Relaxed structures from a DFT study of Al substituting for Si at the (112)[1-10] symmetric tilt grain boundary in C11b WSi2

They can include metastable forms and reference structures, such as a clean host or a free molecule. Learned potentials proposed many of the starting structures, and made any amorphous part.

A slab (AlSi111W56), relaxed in r2SCAN with the first 20 atoms held:
168
Lattice="9.0838 0 0 4.5419 9.0292 0 0 0 40.47" pbc="T T F"
Si 5.676 2.762 17.906
Si 10.218 2.762 17.906
Si 5.676 7.276 17.906
Si 10.218 7.276 17.906
Si 3.405 4.038 18.129
Si 7.947 4.038 18.129
Si 7.947 8.552 18.129
Si 12.489 8.552 18.129
W 1.134 0.542 19.252
W 5.676 0.542 19.252
W 5.676 5.057 19.252
W 10.218 5.057 19.252
Si 3.405 4.036 20.371
Si 7.947 4.036 20.371
Si 7.947 8.551 20.371
Si 12.489 8.551 20.371
Si 5.676 2.761 20.596
Si 10.218 2.761 20.596
Si 5.676 7.275 20.596
Si 10.218 7.275 20.596
Si 3.404 2.213 6.501
Si 7.946 2.213 6.501
Si 3.404 6.727 6.501
Si 7.946 6.727 6.501
W 5.675 2.813 7.374
W 10.217 2.813 7.374
W 5.675 7.327 7.374
W 10.217 7.327 7.374
Si 3.404 4.01 7.986
Si 7.946 4.01 7.985
Si 7.946 8.525 7.985
Si 12.488 8.525 7.985
Si 1.133 0.601 8.485
Si 5.675 0.601 8.485
Si 5.675 5.115 8.485
Si 10.217 5.115 8.485
W 3.405 1.74 9.262
W 7.946 1.739 9.262
W 3.405 6.254 9.262
W 7.946 6.254 9.262
Si 5.675 2.853 9.885
Si 10.217 2.853 9.885
Si 5.675 7.367 9.885
Si 10.217 7.367 9.885
Si 3.404 3.996 10.536
Si 7.946 3.996 10.536
Si 7.946 8.51 10.536
Si 12.488 8.51 10.536
W 1.134 0.604 11.209
W 5.676 0.604 11.209
W 5.675 5.119 11.209
W 10.217 5.119 11.209
Si 3.404 1.728 11.841
Si 7.946 1.728 11.841
Si 3.404 6.243 11.841
Si 7.946 6.243 11.841
Si 5.675 2.862 12.528
Si 10.217 2.862 12.528
Si 5.675 7.376 12.528
Si 10.217 7.376 12.528
W 3.405 3.992 13.15
W 7.946 3.992 13.15
W 7.946 8.507 13.15
W 12.488 8.507 13.15
Si 1.133 0.593 13.814
Si 5.675 0.593 13.814
Si 5.675 5.107 13.814
Si 10.217 5.107 13.814
Si 3.405 1.728 14.492
Si 7.946 1.728 14.492
Si 3.405 6.242 14.492
Si 7.946 6.242 14.492
W 5.676 2.853 15.15
W 10.217 2.853 15.15
W 5.676 7.368 15.15
W 10.217 7.368 15.15
Si 3.405 3.988 15.692
Si 7.947 3.988 15.692
Si 7.946 8.503 15.692
Si 12.488 8.503 15.692
Si 1.134 0.586 16.48
Si 5.676 0.586 16.481
Si 5.676 5.101 16.48
Si 10.218 5.101 16.48
W 3.405 1.722 17.039
W 7.947 1.722 17.039
W 3.405 6.237 17.039
W 7.947 6.237 17.039
W 3.405 1.722 21.463
W 7.947 1.722 21.463
W 3.405 6.236 21.463
W 7.947 6.236 21.463
Si 1.134 0.586 22.018
Si 5.676 0.586 22.018
Si 5.676 5.1 22.018
Si 10.218 5.1 22.018
Si 3.405 3.988 22.809
Si 7.947 3.988 22.808
Si 7.947 8.503 22.809
Si 12.489 8.502 22.808
W 5.676 2.852 23.35
W 10.218 2.852 23.35
W 5.676 7.367 23.35
W 10.218 7.367 23.35
Si 3.405 1.731 24.011
Si 7.947 1.73 24.01
Si 3.405 6.245 24.01
Si 7.947 6.246 24.01
Si 1.135 0.594 24.685
Si 5.676 0.594 24.685
Si 5.676 5.108 24.683
Si 10.218 5.108 24.683
W 3.405 3.993 25.352
W 7.947 3.993 25.352
W 7.947 8.508 25.353
W 12.489 8.507 25.352
Si 5.675 2.87 25.976
Si 10.219 2.87 25.976
Si 5.676 7.385 25.975
Si 10.218 7.385 25.975
Si 3.405 1.734 26.665
Si 7.947 1.732 26.659
Si 3.405 6.247 26.66
Si 7.947 6.247 26.656
W 1.132 0.613 27.292
W 5.679 0.613 27.292
W 5.676 5.129 27.29
W 10.218 5.129 27.29
Si 3.405 4 27.965
Si 7.947 4 27.955
Si 7.947 8.517 27.962
Si 12.489 8.515 27.957
Si 5.675 2.865 28.623
Si 10.219 2.865 28.623
Si 5.677 7.382 28.618
Si 10.217 7.382 28.618
W 3.405 1.742 29.237
W 7.947 1.739 29.255
W 3.405 6.254 29.254
W 7.947 6.258 29.253
Si 1.149 0.627 29.938
Si 5.662 0.627 29.938
Si 5.67 5.128 29.919
Si 10.224 5.128 29.919
Si 3.405 3.969 30.624
Si 7.947 3.986 30.577
Si 7.947 8.511 30.611
Si 12.489 8.51 30.578
W 5.702 2.889 31.2
W 10.192 2.889 31.201
W 5.671 7.389 31.194
W 10.223 7.389 31.194
Si 7.947 6.217 31.94
Si 7.947 1.73 31.983
Si 3.405 6.272 31.972
Al 3.405 1.725 32.069
Si 1.149 0.605 32.489
Si 5.662 0.605 32.489
Si 5.688 5.163 32.474
Si 10.207 5.162 32.473
W 7.947 3.948 33.09
W 3.405 4.07 33.123
W 7.947 8.35 33.126
W 12.489 8.474 33.087
Si 5.657 3.37 33.95
Si 10.237 3.37 33.95
Si 5.654 7.811 33.958
Si 10.241 7.811 33.958

A slab (AlSi111W56), relaxed in r2SCAN with the first 20 atoms held:
168
Lattice="9.0838 0 0 4.5419 9.0292 0 0 0 40.47" pbc="T T F"
Si 5.676 2.762 17.906
Si 10.218 2.762 17.906
Si 5.676 7.276 17.906
Si 10.218 7.276 17.906
Si 3.405 4.038 18.129
Si 7.947 4.038 18.129
Si 7.947 8.552 18.129
Si 12.489 8.552 18.129
W 1.134 0.542 19.252
W 5.676 0.542 19.252
W 5.676 5.057 19.252
W 10.218 5.057 19.252
Si 3.405 4.036 20.371
Si 7.947 4.036 20.371
Si 7.947 8.551 20.371
Si 12.489 8.551 20.371
Si 5.676 2.761 20.596
Si 10.218 2.761 20.596
Si 5.676 7.275 20.596
Si 10.218 7.275 20.596
Si 3.404 2.213 6.501
Si 7.946 2.212 6.501
Si 3.404 6.727 6.501
Si 7.946 6.727 6.501
W 5.675 2.813 7.374
W 10.217 2.813 7.374
W 5.675 7.327 7.374
W 10.217 7.327 7.374
Si 3.404 4.01 7.985
Si 7.946 4.01 7.985
Si 7.946 8.525 7.985
Si 12.488 8.525 7.985
Si 1.133 0.6 8.485
Si 5.675 0.6 8.485
Si 5.675 5.115 8.485
Si 10.217 5.115 8.485
W 3.404 1.739 9.262
W 7.946 1.739 9.262
W 3.404 6.254 9.262
W 7.946 6.254 9.262
Si 5.675 2.852 9.885
Si 10.217 2.852 9.885
Si 5.675 7.367 9.885
Si 10.217 7.367 9.885
Si 3.404 3.996 10.536
Si 7.946 3.996 10.536
Si 7.946 8.51 10.536
Si 12.488 8.51 10.536
W 1.134 0.604 11.209
W 5.675 0.604 11.209
W 5.676 5.119 11.209
W 10.217 5.119 11.209
Si 3.404 1.728 11.841
Si 7.946 1.728 11.841
Si 3.404 6.243 11.841
Si 7.946 6.243 11.841
Si 5.675 2.861 12.528
Si 10.217 2.861 12.528
Si 5.675 7.376 12.528
Si 10.217 7.376 12.528
W 3.405 3.992 13.15
W 7.946 3.992 13.15
W 7.946 8.507 13.15
W 12.488 8.507 13.15
Si 1.133 0.593 13.814
Si 5.675 0.593 13.814
Si 5.675 5.107 13.814
Si 10.217 5.107 13.814
Si 3.405 1.728 14.492
Si 7.947 1.728 14.492
Si 3.405 6.242 14.492
Si 7.946 6.242 14.492
W 5.676 7.368 15.15
W 10.217 7.368 15.15
W 5.675 2.853 15.15
W 10.217 2.853 15.15
Si 3.405 3.988 15.692
Si 7.946 3.988 15.692
Si 7.947 8.503 15.692
Si 12.488 8.503 15.692
Si 1.134 0.586 16.481
Si 5.676 0.586 16.481
Si 5.676 5.101 16.48
Si 10.218 5.101 16.48
W 3.405 1.722 17.039
W 7.947 1.722 17.039
W 3.405 6.237 17.039
W 7.947 6.237 17.039
W 3.405 1.721 21.463
W 7.947 1.721 21.463
W 3.405 6.236 21.463
W 7.947 6.236 21.463
Si 1.135 0.585 22.019
Si 5.676 0.585 22.019
Si 5.676 5.099 22.019
Si 10.218 5.099 22.019
Si 3.405 3.987 22.81
Si 7.947 3.986 22.808
Si 7.947 8.501 22.808
Si 12.489 8.501 22.808
W 5.676 7.365 23.35
W 10.218 7.365 23.35
W 5.676 2.851 23.35
W 10.218 2.851 23.35
Si 3.405 1.729 24.01
Si 7.947 1.729 24.01
Si 3.405 6.244 24.01
Si 7.947 6.243 24.01
Si 1.135 0.592 24.684
Si 5.676 0.591 24.684
Si 5.677 5.105 24.684
Si 10.217 5.105 24.684
W 12.489 8.505 25.35
W 3.405 3.991 25.354
W 7.947 3.989 25.352
W 7.947 8.505 25.352
Si 5.677 2.867 25.98
Si 10.217 2.867 25.98
Si 5.677 7.383 25.977
Si 10.218 7.383 25.977
Si 3.405 1.731 26.659
Si 7.947 1.73 26.661
Si 3.405 6.245 26.656
Si 7.947 6.243 26.659
W 1.132 0.611 27.29
W 5.679 0.611 27.29
W 5.681 5.125 27.289
W 10.214 5.125 27.289
Si 3.405 4.004 27.968
Si 7.947 3.992 27.959
Si 7.947 8.512 27.959
Si 12.489 8.515 27.956
Si 5.661 2.863 28.639
Si 10.234 2.863 28.639
Si 5.68 7.377 28.622
Si 10.215 7.377 28.622
W 3.406 1.698 29.241
W 3.406 6.283 29.243
W 7.948 1.738 29.258
W 7.948 6.249 29.259
Si 1.134 0.608 29.927
Si 5.678 0.608 29.927
Si 5.67 5.129 29.922
Si 10.225 5.129 29.922
Al 3.406 4.002 30.585
Si 7.948 3.99 30.586
Si 7.948 8.498 30.587
Si 12.489 8.5 30.589
W 5.717 2.848 31.223
W 10.178 2.848 31.223
W 5.678 7.383 31.209
W 10.218 7.383 31.209
Si 7.948 1.726 31.988
Si 3.406 1.761 31.977
Si 3.406 6.232 31.996
Si 7.948 6.241 31.99
Si 1.137 0.623 32.484
Si 5.675 0.623 32.484
Si 5.658 5.12 32.475
Si 10.238 5.12 32.475
W 7.947 3.953 33.1
W 12.489 8.449 33.099
W 7.947 8.464 33.09
W 3.406 3.935 33.165
Si 5.694 3.337 33.981
Si 10.201 3.338 33.981
Si 5.679 7.859 33.966
Si 10.215 7.859 33.966

A slab (AlSi111W56), relaxed in r2SCAN with the first 20 atoms held:
168
Lattice="9.0838 0 0 4.5419 9.0292 0 0 0 40.47" pbc="T T F"
Si 5.676 2.762 17.906
Si 10.218 2.762 17.906
Si 5.676 7.276 17.906
Si 10.218 7.276 17.906
Si 3.405 4.038 18.129
Si 7.947 4.038 18.129
Si 7.947 8.552 18.129
Si 12.489 8.552 18.129
W 1.134 0.542 19.252
W 5.676 0.542 19.252
W 5.676 5.057 19.252
W 10.218 5.057 19.252
Si 3.405 4.036 20.371
Si 7.947 4.036 20.371
Si 7.947 8.551 20.371
Si 12.489 8.551 20.371
Si 5.676 2.761 20.596
Si 10.218 2.761 20.596
Si 5.676 7.275 20.596
Si 10.218 7.275 20.596
Si 3.404 2.213 6.502
Si 7.946 2.213 6.502
Si 3.404 6.727 6.502
Si 7.946 6.727 6.502
W 5.675 2.813 7.374
W 10.217 2.813 7.374
W 5.675 7.327 7.374
W 10.217 7.327 7.374
Si 3.405 4.01 7.986
Si 7.946 4.01 7.986
Si 7.946 8.524 7.986
Si 12.488 8.524 7.986
Si 1.133 0.6 8.485
Si 5.675 0.6 8.485
Si 5.675 5.115 8.485
Si 10.217 5.115 8.485
W 3.405 1.739 9.262
W 7.946 1.739 9.262
W 3.405 6.254 9.262
W 7.946 6.254 9.262
Si 5.675 2.852 9.885
Si 10.217 2.852 9.885
Si 5.675 7.367 9.885
Si 10.217 7.367 9.885
Si 3.405 3.995 10.536
Si 7.946 3.995 10.536
Si 7.946 8.51 10.536
Si 12.488 8.51 10.536
W 1.134 0.604 11.209
W 5.676 0.604 11.209
W 5.676 5.119 11.209
W 10.217 5.119 11.209
Si 3.405 1.728 11.841
Si 7.946 1.728 11.841
Si 3.404 6.243 11.841
Si 7.946 6.243 11.841
Si 5.675 2.861 12.528
Si 10.217 2.861 12.528
Si 5.676 7.376 12.528
Si 10.217 7.376 12.528
W 3.405 3.992 13.15
W 7.946 3.992 13.15
W 7.946 8.507 13.15
W 12.488 8.506 13.15
Si 1.134 0.593 13.814
Si 5.675 0.593 13.814
Si 5.675 5.107 13.814
Si 10.217 5.107 13.814
Si 3.405 1.728 14.492
Si 7.947 1.728 14.492
Si 3.405 6.242 14.492
Si 7.946 6.242 14.492
W 5.676 2.853 15.15
W 10.217 2.853 15.15
W 5.676 7.368 15.15
W 10.217 7.368 15.15
Si 3.405 3.988 15.692
Si 7.946 3.988 15.692
Si 7.947 8.503 15.692
Si 12.488 8.503 15.692
Si 1.134 0.586 16.48
Si 5.676 0.586 16.48
Si 5.676 5.101 16.48
Si 10.218 5.101 16.48
W 3.405 1.722 17.039
W 7.947 1.722 17.039
W 3.405 6.237 17.039
W 7.947 6.237 17.039
W 3.405 1.721 21.464
W 7.947 1.721 21.464
W 3.405 6.236 21.463
W 7.947 6.236 21.463
Si 1.134 0.585 22.019
Si 5.676 0.585 22.018
Si 5.676 5.099 22.018
Si 10.218 5.099 22.018
Si 3.405 3.987 22.809
Si 7.947 3.987 22.809
Si 7.947 8.501 22.809
Si 12.489 8.501 22.809
W 5.676 2.851 23.351
W 10.218 2.851 23.351
W 5.676 7.366 23.351
W 10.218 7.366 23.351
Si 3.405 1.73 24.011
Si 7.947 1.73 24.011
Si 3.405 6.244 24.011
Si 7.947 6.244 24.011
Si 1.134 0.592 24.686
Si 5.676 0.592 24.684
Si 5.676 5.106 24.683
Si 10.218 5.106 24.684
W 3.405 3.992 25.353
W 7.947 3.992 25.353
W 7.947 8.506 25.354
W 12.489 8.506 25.354
Si 5.676 2.869 25.976
Si 10.218 2.868 25.976
Si 5.676 7.383 25.976
Si 10.218 7.383 25.976
Si 3.405 1.731 26.66
Si 7.947 1.731 26.66
Si 3.406 6.246 26.662
Si 7.947 6.246 26.662
W 1.135 0.612 27.293
W 5.677 0.612 27.291
W 5.677 5.125 27.29
W 10.219 5.126 27.292
Si 3.405 3.999 27.957
Si 7.948 3.999 27.957
Si 7.946 8.514 27.96
Si 12.491 8.515 27.96
Si 5.677 2.861 28.62
Si 10.218 2.86 28.622
Si 5.676 7.379 28.625
Si 10.218 7.378 28.621
W 3.409 1.742 29.256
W 7.945 1.742 29.256
W 3.401 6.253 29.256
W 7.953 6.253 29.256
Si 1.135 0.621 29.95
Si 5.677 0.617 29.926
Si 5.677 5.128 29.918
Si 10.219 5.128 29.925
Si 3.407 3.99 30.586
Si 7.947 3.99 30.586
Si 7.945 8.504 30.585
Si 12.493 8.504 30.585
W 5.677 2.877 31.201
W 10.219 2.871 31.2
W 5.677 7.383 31.172
W 10.219 7.388 31.199
Si 3.382 1.73 31.988
Si 7.972 1.73 31.988
Si 3.414 6.261 31.999
Si 7.941 6.261 31.999
Si 5.677 0.629 32.476
Si 5.677 5.146 32.468
Si 10.219 5.143 32.474
Si 1.136 0.57 32.56
W 3.404 3.952 33.091
W 7.95 3.952 33.09
W 7.976 8.473 33.089
W 12.462 8.474 33.089
Si 10.219 3.331 33.947
Si 5.677 3.35 33.956
Al 5.677 7.611 34.042
Si 10.219 7.877 33.983
